Relaxed crystal structures

Au2Pb (Pbcn), relaxed in r2SCAN:
{"group": "Pbcn", "cell": {"a": 8.057, "b": 5.665, "c": 11.371}, "sites": [["Au", "4a", 0, 0, 0], ["Au", "4c", 0, 0.0288, 0.25], ["Au", "8d", 0.2795, 0.207, 0.1262], ["Pb", "8d", 0.1262, 0.4857, 0.3748]]}

Au2Hg2Pb (I4/mmm), relaxed in r2SCAN:
{"group": "I4/mmm", "cell": {"a": 4.012, "c": 14.398}, "sites": [["Pb", "2a", 0, 0, 0], ["Au", "4e", 0, 0, 0.4044], ["Hg", "4e", 0, 0, 0.2097]]}

Au2Cd2Pb (I4/mmm), relaxed in r2SCAN:
{"group": "I4/mmm", "cell": {"a": 3.648, "c": 16.38}, "sites": [["Pb", "2a", 0, 0, 0], ["Au", "4e", 0, 0, 0.378], ["Cd", "4e", 0, 0, 0.1979]]}

ThAu4Pb (F-43m), relaxed in r2SCAN:
{"group": "F-43m", "cell": {"a": 8.043}, "sites": [["Th", "4a", 0, 0, 0], ["Pb", "4c", 0.25, 0.25, 0.25], ["Au", "16e", 0.6251, 0.6251, 0.6251]]}

CaAu12Pb3Bi2 (Imm2), relaxed in r2SCAN:
{"group": "Imm2", "cell": {"a": 5.679, "b": 17.06, "c": 8.002}, "sites": [["Ca", "2a", 0, 0, 0], ["Pb", "4d", 0, 0.3323, -0.0029], ["Bi", "4d", 0, 0.1691, 0.2525], ["Pb", "2b", 0, 0.5, 0.241], ["Au", "4d", 0, 0.0813, 0.6309], ["Au", "4d", 0, 0.249, 0.6259], ["Au", "4d", 0, 0.4181, 0.6219], ["Au", "4c", 0.2456, 0, 0.3696], ["Au", "8e", 0.2521, 0.3353, 0.3791]]}

Ca4RhAu15Pb4 (R3m), relaxed in r2SCAN:
{"group": "R3m", "cell": {"a": 11.267, "c": 13.711}, "sites": [["Ca", "3a", 0, 0, 0], ["Ca", "9b", 0.1669, -0.1669, 0.3402], ["Pb", "3a", 0, 0, 0.2566], ["Pb", "9b", 0.1592, -0.1592, 0.5922], ["Rh", "3a", 0, 0, 0.6261], ["Au", "9b", -0.1711, 0.1711, 0.2969], ["Au", "9b", -0.0837, 0.0837, 0.463], ["Au", "9b", 0.083, -0.083, 0.7902], ["Au", "18c", 0.4179, 0.085, 0.4661]]}

CaAu12Pb3Bi2 (P3m1), relaxed in r2SCAN:
{"group": "P3m1", "cell": {"a": 5.668, "c": 13.929}, "sites": [["Ca", "1a", 0, 0, 0], ["Bi", "1a", 0, 0, 0.2487], ["Bi", "1b", "1/3", "2/3", 0.9195], ["Pb", "1c", "2/3", "1/3", 0.3293], ["Pb", "1c", "2/3", "1/3", 0.5801], ["Pb", "1b", "1/3", "2/3", 0.6671], ["Au", "1a", 0, 0, 0.6258], ["Au", "1c", "2/3", "1/3", 0.9577], ["Au", "1b", "1/3", "2/3", 0.2912], ["Au", "3d", 0.4998, 0.5002, 0.1221], ["Au", "3d", 0.1666, 0.8334, 0.4592], ["Au", "3d", 0.834, 0.166, 0.7931]]}

Na3PtAu11Pb3 (P3m1), relaxed in r2SCAN:
{"group": "P3m1", "cell": {"a": 5.625, "c": 13.535}, "sites": [["Na", "1a", 0, 0, 0], ["Na", "1c", "2/3", "1/3", 0.334], ["Na", "1b", "1/3", "2/3", 0.6662], ["Pb", "1a", 0, 0, 0.254], ["Pb", "1c", "2/3", "1/3", 0.5914], ["Pb", "1b", "1/3", "2/3", 0.9215], ["Pt", "1a", 0, 0, 0.6229], ["Au", "1c", "2/3", "1/3", 0.9552], ["Au", "1b", "1/3", "2/3", 0.2924], ["Au", "3d", 0.501, 0.499, 0.124], ["Au", "3d", 0.1675, 0.8325, 0.4599], ["Au", "3d", 0.8348, 0.1652, 0.7878]]}

NaAu4Pb (F-43m), relaxed in r2SCAN:
{"group": "F-43m", "cell": {"a": 7.935}, "sites": [["Na", "4a", 0, 0, 0], ["Pb", "4c", 0.25, 0.25, 0.25], ["Au", "16e", 0.6254, 0.6254, 0.6254]]}
